Relaxed surfaces of Ni14O15 (I4/m)

Miller indices refer to the conventional cell with roughly a = 6.5 Å, c = 12.4 Å. A slab's termination, or an adsorbate's site, needn't be the most stable one. Unless it was free, the lattice is the bulk crystal's, which may come from another functional.

A (001) slab (56 Ni and 60 O atoms), relaxed in r2SCAN with the first 38 atoms held:
116
Lattice="6.5334 0 0 0.0113 13.0667 0 0 0 24.3863" pbc="T T F"
O 4.385 0.7 11.178
Ni 2.516 1.291 11.18
O 0.71 2.1 11.172
Ni 5.241 2.509 11.177
O 3.247 3.264 11.175
Ni 1.253 4.019 11.174
O 5.784 4.429 11.178
Ni 3.978 5.237 11.171
O 2.109 5.829 11.173
O 4.391 7.233 11.178
Ni 2.522 7.825 11.18
O 0.716 8.633 11.172
Ni 5.246 9.043 11.177
O 3.253 9.798 11.175
Ni 1.259 10.553 11.174
O 5.789 10.962 11.178
Ni 3.983 11.771 11.171
O 2.115 12.362 11.173
Ni 4.585 0.636 13.214
O 2.586 1.305 13.248
Ni 0.619 1.934 13.219
Ni 3.247 3.266 13.221
O 1.283 3.921 13.25
Ni 5.876 4.613 13.207
O 3.905 5.232 13.24
Ni 1.915 5.89 13.221
Ni 4.591 7.17 13.214
O 2.592 7.838 13.248
Ni 0.625 8.468 13.219
Ni 3.253 9.799 13.221
O 1.288 10.455 13.25
Ni 5.881 11.146 13.207
O 3.911 11.766 13.24
Ni 1.921 12.424 13.221
O 5.21 2.606 13.252
O 5.216 9.139 13.252
O 6.51 6.527 13.383
O 6.515 13.06 13.383
Ni 6.531 0.006 7.022
O 4.559 0.66 7.047
O 3.263 3.27 7.048
O 5.872 4.569 7.047
Ni 6.536 6.539 7.022
O 4.564 7.193 7.047
O 3.269 9.803 7.048
O 5.878 11.102 7.047
Ni 2.609 1.312 7.06
O 0.652 1.973 7.051
Ni 5.229 2.618 7.059
Ni 1.305 3.927 7.06
Ni 3.923 5.235 7.057
O 1.966 5.881 7.051
Ni 2.615 7.845 7.06
O 0.658 8.506 7.051
Ni 5.234 9.151 7.059
Ni 1.311 10.46 7.06
Ni 3.929 11.768 7.057
O 1.972 12.414 7.051
O 6.515 -0.001 8.998
O 6.521 6.533 8.998
Ni 4.591 0.636 9.122
O 2.593 1.303 9.108
Ni 0.622 1.924 9.131
O 5.211 2.606 9.107
Ni 3.251 3.265 9.102
O 1.288 3.926 9.105
Ni 5.881 4.606 9.124
O 3.907 5.223 9.104
Ni 1.913 5.896 9.128
Ni 4.597 7.17 9.122
O 2.599 7.837 9.108
Ni 0.628 8.457 9.131
O 5.216 9.139 9.107
Ni 3.257 9.799 9.102
O 1.294 10.459 9.105
Ni 5.886 11.139 9.124
O 3.913 11.757 9.104
Ni 1.919 12.43 9.128
O 3.245 3.267 15.193
O 3.251 9.801 15.193
O 4.575 0.658 15.294
Ni 2.601 1.321 15.35
O 0.627 1.912 15.295
Ni 5.175 2.631 15.349
Ni 1.304 3.9 15.346
O 5.854 4.609 15.293
Ni 3.881 5.198 15.348
O 1.899 5.871 15.297
Ni 6.507 6.53 15.307
O 4.58 7.192 15.294
Ni 2.606 7.855 15.35
O 0.633 8.446 15.295
Ni 5.181 9.164 15.349
Ni 1.309 10.434 15.346
O 5.86 11.143 15.293
Ni 3.886 11.731 15.348
O 1.904 12.405 15.297
Ni 6.512 13.064 15.307
O 6.489 0.002 17.208
O 6.495 6.535 17.208
O 2.497 1.093 17.345
O 5.405 2.548 17.34
O 1.052 3.964 17.346
O 3.974 5.419 17.337
O 2.502 7.626 17.345
O 5.411 9.081 17.34
O 1.058 10.497 17.346
O 3.979 11.952 17.337
Ni 4.479 0.791 17.356
Ni 0.74 1.973 17.359
Ni 5.722 4.54 17.352
Ni 1.977 5.713 17.361
Ni 4.484 7.324 17.356
Ni 0.745 8.506 17.359
Ni 5.728 11.073 17.352
Ni 1.983 12.246 17.361

A (001) slab (56 Ni and 60 O atoms), relaxed in r2SCAN:
116
Lattice="6.5334 0 0 0.0113 13.0667 0 0 0 24.6118" pbc="T T F"
O 6.519 0.001 6.887
O 6.525 6.535 6.887
O 5.203 2.605 7.147
O 1.31 3.93 7.143
O 5.209 9.138 7.147
O 1.316 10.463 7.143
Ni 4.648 0.632 7.2
Ni 0.6 1.915 7.179
Ni 3.26 3.269 7.179
Ni 5.919 4.62 7.183
Ni 1.867 5.907 7.2
Ni 4.653 7.165 7.2
Ni 0.605 8.448 7.179
Ni 3.266 9.802 7.179
Ni 5.924 11.153 7.183
Ni 1.872 12.441 7.2
O 2.582 1.3 7.274
O 3.93 5.225 7.27
O 2.588 7.833 7.274
O 3.936 11.758 7.27
O 4.35 0.737 9.201
Ni 2.54 1.3 9.2
O 0.753 2.056 9.195
Ni 5.215 2.542 9.193
O 3.245 3.262 9.203
Ni 1.28 3.985 9.192
O 5.743 4.467 9.201
Ni 3.96 5.226 9.196
O 2.148 5.786 9.198
O 4.356 7.27 9.201
Ni 2.545 7.833 9.2
O 0.758 8.59 9.195
Ni 5.22 9.076 9.193
O 3.251 9.795 9.203
Ni 1.285 10.518 9.192
O 5.748 11 9.201
Ni 3.965 11.76 9.196
O 2.154 12.319 9.198
Ni 4.581 0.639 11.246
O 2.567 1.295 11.166
Ni 0.602 1.92 11.226
Ni 3.24 3.261 11.249
Ni 5.878 4.602 11.231
O 3.914 5.232 11.167
Ni 1.899 5.885 11.244
Ni 4.586 7.172 11.246
O 2.573 7.828 11.166
Ni 0.607 8.454 11.226
Ni 3.245 9.795 11.249
Ni 5.884 11.135 11.231
O 3.92 11.765 11.167
Ni 1.905 12.418 11.244
O 5.218 2.61 11.283
O 1.264 3.915 11.285
O 5.224 9.143 11.283
O 1.269 10.449 11.285
O 6.513 6.528 11.385
O 6.519 13.061 11.385
O 3.239 3.266 13.227
O 3.245 9.799 13.227
O 4.529 0.651 13.329
O 1.955 5.879 13.327
O 4.535 7.184 13.329
O 1.961 12.412 13.327
Ni 6.507 -0.001 13.363
Ni 2.612 1.34 13.386
O 0.646 1.966 13.445
Ni 5.166 2.622 13.366
Ni 1.32 3.909 13.368
O 5.838 4.563 13.445
Ni 3.874 5.192 13.381
Ni 6.513 6.533 13.363
Ni 2.617 7.874 13.386
O 0.652 8.5 13.445
Ni 5.172 9.155 13.366
Ni 1.325 10.443 13.368
O 5.844 11.096 13.445
Ni 3.88 11.726 13.381
Ni 4.532 0.719 15.419
O 2.461 1.205 15.416
Ni 0.674 1.961 15.411
O 5.397 2.524 15.41
O 1.071 4.008 15.414
Ni 5.793 4.568 15.416
O 4.01 5.327 15.411
Ni 1.939 5.809 15.419
O 6.507 6.532 15.409
Ni 4.538 7.252 15.419
O 2.466 7.738 15.416
Ni 0.679 8.494 15.411
O 5.402 9.057 15.41
O 1.077 10.542 15.414
Ni 5.798 11.101 15.416
O 4.015 11.861 15.411
Ni 1.945 12.343 15.419
O 6.513 13.065 15.409
O 0.631 1.961 17.338
O 5.822 4.569 17.342
O 0.637 8.494 17.338
O 5.828 11.103 17.342
Ni 2.614 1.346 17.432
Ni 5.099 2.629 17.412
Ni 1.352 3.887 17.412
Ni 3.834 5.174 17.429
Ni 6.492 6.526 17.433
Ni 2.619 7.879 17.432
Ni 5.105 9.162 17.412
Ni 1.358 10.42 17.412
Ni 3.839 11.708 17.429
Ni 6.498 13.059 17.433
O 4.544 0.656 17.465
O 1.909 5.864 17.469
O 4.549 7.189 17.465
O 1.915 12.398 17.469
O 3.228 3.26 17.725
O 3.233 9.793 17.725
